Relaxed structures from a DFT study of Mo substituting for Si at the coincidence interface of tetragonal MoSi2(110) with Ti-terminated TiN(111)

They can include metastable forms and reference structures, such as a clean host or a free molecule. Learned potentials proposed many of the starting structures, and made any amorphous part.

A slab (Mo25N27Si47Ti36, net moment 5.3 μB), relaxed in r2SCAN with the first 30 atoms held:
135
Lattice="9.0347 0 0 4.4959 7.8367 0 0 0 33.79" pbc="T T F"
N 1.582 0.814 12.535
N 4.575 0.823 12.461
N 7.62 0.825 12.458
N 3.077 3.426 12.525
N 6.094 3.425 12.522
N 9.102 3.429 12.535
N 4.577 6.044 12.522
N 7.598 6.045 12.522
N 10.599 6.021 12.461
Ti 10.594 7.78 13.434
Ti 4.599 2.537 13.63
Ti 3.063 5.188 13.63
Ti 7.581 2.528 13.669
Ti 6.103 5.179 13.734
Ti 9.111 5.2 13.676
Ti 4.539 7.78 13.669
Ti 7.618 7.778 13.676
Ti 1.567 2.552 13.761
Si 3.794 1.313 15.881
Si 8.425 1.291 15.889
Si 6.064 2.585 15.906
Si 10.635 5.1 15.881
Si 3.833 6.436 15.906
Si 8.305 6.454 15.917
Mo 3.84 3.868 16.049
Mo 8.342 3.867 16.03
Mo 6.08 7.774 16.03
Mo 10.596 7.781 15.954
Si 1.594 2.567 16.229
Si 6.069 5.159 16.208
Ti 1.579 2.559 6.502
Ti 4.592 2.563 6.504
Ti 7.603 2.562 6.504
Ti 3.082 5.17 6.504
Ti 6.09 5.171 6.505
Ti 9.098 5.17 6.504
Ti 4.58 7.781 6.504
Ti 7.586 7.782 6.504
Ti 10.6 7.784 6.504
N 3.084 1.689 7.61
N 6.099 1.69 7.607
N 9.113 1.689 7.611
N 4.586 4.3 7.612
N 7.597 4.3 7.613
N 10.608 4.297 7.61
N 6.084 6.912 7.613
N 9.094 6.911 7.607
N 12.109 6.911 7.607
Ti 1.583 0.816 8.828
Ti 4.592 0.818 8.804
Ti 7.609 0.818 8.805
Ti 3.081 3.429 8.823
Ti 6.093 3.43 8.821
Ti 9.104 3.43 8.828
Ti 4.581 6.041 8.821
Ti 7.59 6.04 8.822
Ti 10.603 6.038 8.804
N 10.598 7.782 10.044
N 1.576 2.557 10.074
N 4.58 2.564 10.066
N 7.611 2.565 10.068
N 3.078 5.159 10.066
N 6.091 5.172 10.086
N 9.097 5.159 10.066
N 4.586 7.787 10.068
N 7.576 7.786 10.066
Ti 3.087 1.688 11.317
Ti 6.101 1.704 11.27
Ti 9.103 1.684 11.323
Ti 4.595 4.305 11.336
Ti 10.609 4.3 11.317
Ti 9.075 6.9 11.271
Ti 12.122 6.906 11.27
Ti 7.588 4.3 11.351
Ti 6.08 6.904 11.351
Si 2.71 0.594 18.235
Si 7.218 0.592 18.183
Mo 4.967 1.897 18.224
Si 7.223 3.209 18.236
Si 9.472 4.518 18.235
Mo 11.726 5.827 18.223
Si 4.952 7.131 18.236
Si 9.48 7.135 18.188
Mo 9.466 1.895 18.268
Si 2.726 3.224 18.306
Si 4.937 4.504 18.296
Mo 7.229 5.831 18.265
Si 3.852 1.253 20.508
Si 8.356 1.252 20.521
Si 1.558 2.548 20.524
Si 6.082 2.545 20.502
Mo 3.829 3.863 20.513
Mo 8.345 3.863 20.509
Si 6.098 5.177 20.525
Si 10.612 5.182 20.508
Si 3.807 6.473 20.502
Si 8.337 6.473 20.517
Mo 6.077 7.78 20.509
Mo 10.595 7.782 20.499
Si 2.702 0.591 22.78
Si 7.217 0.593 22.771
Mo 4.959 1.911 22.765
Mo 9.48 1.904 22.769
Si 2.713 3.217 22.772
Si 7.225 3.212 22.776
Si 4.947 4.51 22.792
Si 9.464 4.513 22.78
Mo 7.21 5.821 22.767
Mo 11.733 5.815 22.765
Si 4.954 7.133 22.776
Si 9.481 7.136 22.766
Si 3.852 1.251 25.049
Si 8.368 1.259 25.045
Mo 8.355 3.864 25.012
Si 10.609 5.183 25.049
Si 8.329 6.47 25.032
Mo 6.081 7.789 25.012
Mo 10.595 7.782 24.995
Si 1.573 2.557 25.065
Si 6.093 2.554 25.085
Mo 3.841 3.87 25.052
Si 6.105 5.182 25.061
Si 3.82 6.478 25.085
Mo 4.975 1.904 27.22
Mo 9.488 1.908 27.188
Mo 7.215 5.825 27.204
Mo 11.734 5.833 27.22
Si 9.491 7.143 27.228
Si 2.675 0.604 27.285
Si 7.223 0.597 27.253
Si 9.461 4.485 27.285
Si 2.716 3.219 27.44
Si 7.265 3.223 27.421
Mo 4.947 4.511 27.406
Si 4.983 7.163 27.421

A slab (Mo25N27Si47Ti36, net moment 1.6 μB), relaxed in r2SCAN with the first 30 atoms held:
135
Lattice="9.0347 0 0 4.4959 7.8367 0 0 0 33.79" pbc="T T F"
N 1.582 0.814 12.535
N 4.575 0.823 12.461
N 7.62 0.825 12.458
N 3.077 3.426 12.525
N 6.094 3.425 12.522
N 9.102 3.429 12.535
N 4.577 6.044 12.522
N 7.598 6.045 12.522
N 10.599 6.021 12.461
Ti 10.594 7.78 13.434
Ti 4.599 2.537 13.63
Ti 3.063 5.188 13.63
Ti 7.581 2.528 13.669
Ti 6.103 5.179 13.734
Ti 9.111 5.2 13.676
Ti 4.539 7.78 13.669
Ti 7.618 7.778 13.676
Ti 1.567 2.552 13.761
Si 3.794 1.313 15.881
Si 8.425 1.291 15.889
Si 6.064 2.585 15.906
Si 10.635 5.1 15.881
Si 3.833 6.436 15.906
Si 8.305 6.454 15.917
Mo 3.84 3.868 16.049
Mo 8.342 3.867 16.03
Mo 6.08 7.774 16.03
Mo 10.596 7.781 15.954
Si 1.594 2.567 16.229
Si 6.069 5.159 16.208
Mo 3.304 3.55 4.587
Ti 1.655 2.603 6.483
Ti 4.522 2.61 6.511
Ti 7.603 2.567 6.492
Ti 3.088 5.086 6.511
Ti 6.058 5.154 6.472
Ti 9.106 5.158 6.483
Ti 4.584 7.779 6.492
Ti 7.579 7.795 6.482
Ti 10.598 7.782 6.497
N 3.074 1.684 7.646
N 6.123 1.68 7.589
N 9.103 1.683 7.583
N 7.594 4.305 7.589
N 10.599 4.291 7.645
N 6.086 6.907 7.589
N 9.088 6.908 7.584
N 12.113 6.937 7.589
N 4.588 4.302 7.674
Ti 1.569 0.811 8.816
Ti 4.602 0.812 8.796
Ti 7.614 0.821 8.8
Ti 6.109 3.421 8.817
Ti 9.093 3.42 8.816
Ti 7.588 6.039 8.806
Ti 4.581 6.059 8.817
Ti 10.603 6.05 8.796
Ti 3.074 3.425 8.891
N 10.598 7.782 10.04
N 1.569 2.553 10.079
N 4.586 2.56 10.072
N 7.611 2.566 10.068
N 3.076 5.166 10.072
N 6.091 5.172 10.08
N 9.096 5.159 10.058
N 4.587 7.787 10.068
N 7.575 7.785 10.058
Ti 3.086 1.682 11.32
Ti 6.097 1.704 11.265
Ti 9.107 1.686 11.316
Ti 4.599 4.308 11.338
Ti 7.589 4.301 11.348
Ti 10.603 4.302 11.32
Ti 6.081 6.904 11.348
Ti 9.074 6.899 11.269
Ti 12.121 6.903 11.265
Si 2.71 0.594 18.237
Si 7.219 0.592 18.184
Mo 4.967 1.898 18.221
Si 7.222 3.209 18.237
Si 9.472 4.518 18.237
Mo 11.727 5.826 18.221
Si 4.951 7.13 18.237
Si 9.479 7.134 18.189
Mo 9.466 1.894 18.266
Si 2.725 3.223 18.306
Si 4.938 4.504 18.298
Mo 7.229 5.831 18.262
Si 8.354 1.25 20.52
Si 3.853 1.252 20.507
Si 1.561 2.548 20.526
Si 6.083 2.544 20.505
Mo 3.83 3.863 20.512
Mo 8.346 3.864 20.505
Si 6.099 5.177 20.527
Si 10.612 5.181 20.507
Si 3.807 6.473 20.505
Si 8.337 6.473 20.522
Mo 6.079 7.779 20.505
Mo 10.595 7.78 20.492
Si 2.703 0.593 22.772
Si 7.213 0.589 22.772
Mo 4.969 1.897 22.757
Mo 9.476 1.9 22.751
Si 2.715 3.217 22.798
Si 7.221 3.211 22.783
Si 4.951 4.511 22.78
Si 9.468 4.512 22.772
Mo 7.209 5.82 22.772
Mo 11.727 5.828 22.757
Si 4.952 7.128 22.783
Si 9.478 7.134 22.777
Si 8.356 1.251 25.033
Si 1.568 2.553 25.029
Mo 3.804 3.847 24.97
Mo 8.353 3.859 24.999
Mo 6.078 7.788 24.999
Mo 10.593 7.779 25.013
Si 3.857 1.26 25.061
Si 6.063 2.58 25.088
Si 6.079 5.165 25.101
Si 10.621 5.181 25.061
Si 3.828 6.437 25.088
Si 8.314 6.46 25.065
Mo 4.987 1.892 27.231
Mo 9.5 1.914 27.157
Si 2.724 3.222 27.232
Mo 7.2 5.815 27.223
Mo 11.731 5.847 27.231
Si 2.674 0.604 27.262
Si 7.252 0.612 27.265
Si 7.276 3.193 27.298
Si 9.463 4.481 27.262
Si 9.479 7.135 27.251
Si 4.964 7.185 27.298
